Relaxed structures: ScBiSe3

The amount of Ti in ScBiSe3 was varied, by putting it in place of one Sc atom in cells of 35 and 20 atoms. In each cell the atoms and the lattice relaxed.

ScBiSe3 (R3m), relaxed in rVV10:
{"group": "R3m", "cell": {"a": 4.046, "c": 28.786}, "sites": [["Bi", "3a", 0, 0, 0.203], ["Sc", "3a", 0, 0, 0.0027], ["Se", "3a", 0, 0, 0.3816], ["Se", "3a", 0, 0, 0.6114], ["Se", "3a", 0, 0, 0.813]]}

ScBiSe3 (R3m), relaxed in HSE06+D3(BJ):
{"group": "R3m", "cell": {"a": 3.931, "c": 27.911}, "sites": [["Bi", "3a", 0, 0, 0.2028], ["Sc", "3a", 0, 0, 0.0026], ["Se", "3a", 0, 0, 0.383], ["Se", "3a", 0, 0, 0.6107], ["Se", "3a", 0, 0, 0.8126]]}

Ti substituting for Sc in ScBiSe3 (R3m), 14.3% Ti, spin-polarized, relaxed in r2SCAN+D3(BJ):
{"group": "R3", "cell": {"a": 10.507, "c": 28.704}, "sites": [["Bi", "3a", 0, 0, 0.796], ["Bi", "9b", 0.0469, 0.8089, 0.4624], ["Bi", "9b", 0.1429, 0.4285, 0.7958], ["Sc", "9b", 0.0482, 0.8087, 0.6648], ["Sc", "9b", 0.1431, 0.4268, 0.9983], ["Se", "3a", 0, 0, 0.1849], ["Se", "3a", 0, 0, 0.3893], ["Se", "3a", 0, 0, 0.6197], ["Se", "9b", 0.0466, 0.8122, 0.0557], ["Se", "9b", 0.0475, 0.8094, 0.8517], ["Se", "9b", 0.0489, 0.8106, 0.2862], ["Se", "9b", 0.1424, 0.4293, 0.1849], ["Se", "9b", 0.1428, 0.4284, 0.3893], ["Se", "9b", 0.1491, 0.4365, 0.6207], ["Ti", "3a", 0, 0, 0.999]]}

Ti substituting for Sc in ScBiSe3 (R3m), 14.3% Ti, spin-polarized, relaxed in rVV10:
{"group": "R3", "cell": {"a": 10.671, "c": 28.773}, "sites": [["Bi", "3a", 0, 0, 0.203], ["Bi", "9b", 0.0479, 0.2382, 0.8696], ["Bi", "9b", 0.1422, 0.7136, 0.2032], ["Sc", "9b", 0.0502, 0.24, 0.6693], ["Sc", "9b", 0.1418, 0.7146, 0.0027], ["Se", "3a", 0, 0, 0.3818], ["Se", "3a", 0, 0, 0.6116], ["Se", "3a", 0, 0, 0.8126], ["Se", "9b", 0.0458, 0.2298, 0.0476], ["Se", "9b", 0.046, 0.2371, 0.4795], ["Se", "9b", 0.0477, 0.2387, 0.2783], ["Se", "9b", 0.1429, 0.7141, 0.8126], ["Se", "9b", 0.1441, 0.7159, 0.3819], ["Se", "9b", 0.1459, 0.713, 0.612], ["Ti", "3a", 0, 0, 0.0024]]}

Ti substituting for Sc in ScBiSe3 (R3m), 25% Ti, spin-polarized, relaxed in r2SCAN+D3(BJ):
{"group": "R3m", "cell": {"a": 7.921, "c": 28.646}, "sites": [["Bi", "3a", 0, 0, 0.2047], ["Bi", "9b", 0.1669, 0.3339, 0.5373], ["Sc", "9b", 0.0009, 0.5005, 0.0018], ["Se", "3a", 0, 0, 0.381], ["Se", "3a", 0, 0, 0.6108], ["Se", "3a", 0, 0, 0.8143], ["Se", "9b", 0.0016, 0.5008, 0.8149], ["Se", "9b", 0.0053, 0.5026, 0.6113], ["Se", "9b", 0.1713, 0.3426, 0.713], ["Ti", "3a", 0, 0, 0.001]]}

Ti substituting for Sc in ScBiSe3 (R3m), 25% Ti, spin-polarized, relaxed in rVV10:
{"group": "R3m", "cell": {"a": 8.045, "c": 28.716}, "sites": [["Bi", "3a", 0, 0, 0.7964], ["Bi", "9b", 0.0005, 0.5002, 0.7973], ["Sc", "9b", 0.1674, 0.3348, 0.3307], ["Se", "3a", 0, 0, 0.1881], ["Se", "3a", 0, 0, 0.3881], ["Se", "3a", 0, 0, 0.6174], ["Se", "9b", 0.0098, 0.5049, 0.6188], ["Se", "9b", 0.1675, 0.3351, 0.5208], ["Se", "9b", 0.1695, 0.339, 0.721], ["Ti", "3a", 0, 0, 0.9976]]}
